Relaxed structures from a DFT study of the reaction C6H6* → cyclo[CCHCHCHCHCH]* + H* on Si-terminated C54-TiSi2(111) precovered with 18.4 Si per nm²

They can include metastable forms and reference structures, such as a clean host or a free molecule. Learned potentials proposed many of the starting structures, and made any amorphous part.

A slab (Si73Ti24), relaxed in rev-vdW-DF2 with the first 30 atoms held:
97
Lattice="11.8869 0 0 -3.2621 11.4608 0 0 0 27.5" pbc="T T F"
Si 0.07 2.651 6
Si 6.014 2.651 6
Si 2.945 6.471 6
Si 8.889 6.471 6
Si -0.123 10.292 6
Si 5.82 10.292 6
Si 3.042 1.896 6.934
Si 8.986 1.896 6.934
Si -0.026 5.716 6.934
Si 5.917 5.716 6.934
Si 2.849 9.536 6.934
Si 8.792 9.536 6.934
Ti 5.072 0.384 7.256
Ti 11.016 0.384 7.256
Ti 2.004 4.204 7.256
Ti 7.947 4.204 7.256
Ti -1.065 8.024 7.256
Ti 4.879 8.024 7.256
Ti -0.968 3.448 8.19
Ti 4.975 3.448 8.19
Ti 1.907 7.269 8.19
Ti 7.85 7.269 8.19
Ti -1.162 11.089 8.19
Ti 4.782 11.089 8.19
Si 1.062 1.936 8.512
Si 7.005 1.936 8.512
Si 3.937 5.757 8.512
Si 9.88 5.757 8.512
Si 0.868 9.577 8.512
Si 6.812 9.577 8.512
Si 4.002 1.225 9.4
Si 9.971 1.207 9.425
Si 0.902 5.012 9.44
Si 6.883 5.006 9.439
Si -2.135 8.843 9.422
Si 3.827 8.832 9.406
Si 2.693 11.084 9.6
Si 8.858 3.451 9.725
Si -0.186 7.268 9.679
Si 5.788 7.266 9.745
Si 8.665 11.094 9.726
Si 2.908 3.478 9.753
Si 2.916 6.478 10.626
Si 8.793 6.481 10.632
Si -0.27 10.299 10.623
Si 5.746 10.331 10.627
Si 5.903 2.636 10.714
Si -0.014 2.721 10.704
Ti 1.787 8.775 10.913
Ti 7.98 1.133 11.027
Ti 2.02 1.176 10.995
Ti 7.731 8.798 10.958
Ti -1.056 5.033 11.119
Ti 4.92 4.975 11.059
Ti 4.935 0.342 11.768
Si 3.659 10.312 11.94
Ti 10.905 0.386 11.999
Ti 7.836 4.143 11.991
Ti 1.844 4.196 12.034
Si 0.918 6.542 12.01
Ti 4.704 8.023 12.046
Ti -1.137 8.058 11.952
Si 9.88 2.719 12.156
Si -2.218 10.357 12.225
Si 3.958 2.706 12.302
Si 6.908 6.611 12.277
Si 0.786 9.762 12.994
Si 0.95 1.917 13.104
Si 3.649 5.785 13.108
Si 6.606 9.653 13.098
Si 6.696 1.548 13.155
Si 8.568 8.227 13.226
Si 2.94 0.562 13.338
Si 9.433 5.823 13.275
Si 2.45 8.056 13.305
Si 8.807 0.421 13.531
Si 5.791 4.82 13.533
Si -0.132 5.238 13.801
Si 4.359 9.839 14.37
Si 2.288 11.134 14.356
Si 8.978 3.657 14.485
Si -3.163 11.171 14.541
Si 10.522 1.699 14.611
Si 4.277 2.657 14.745
Si 6.694 6.672 14.819
Si -0.399 8.81 14.83
Si 6.697 3.099 14.858
Si 0.77 3.383 14.883
Si 4.492 7.523 14.943
Si 2.866 4.502 15.011
Si 1.073 7.005 14.964
Si 9.556 7.618 15.325
Si 7.63 9.101 15.339
Si -0.914 11.098 15.414
Si 8.62 5.567 15.986
Si 4.382 0.744 16.238
Si 2.859 6.424 16.416
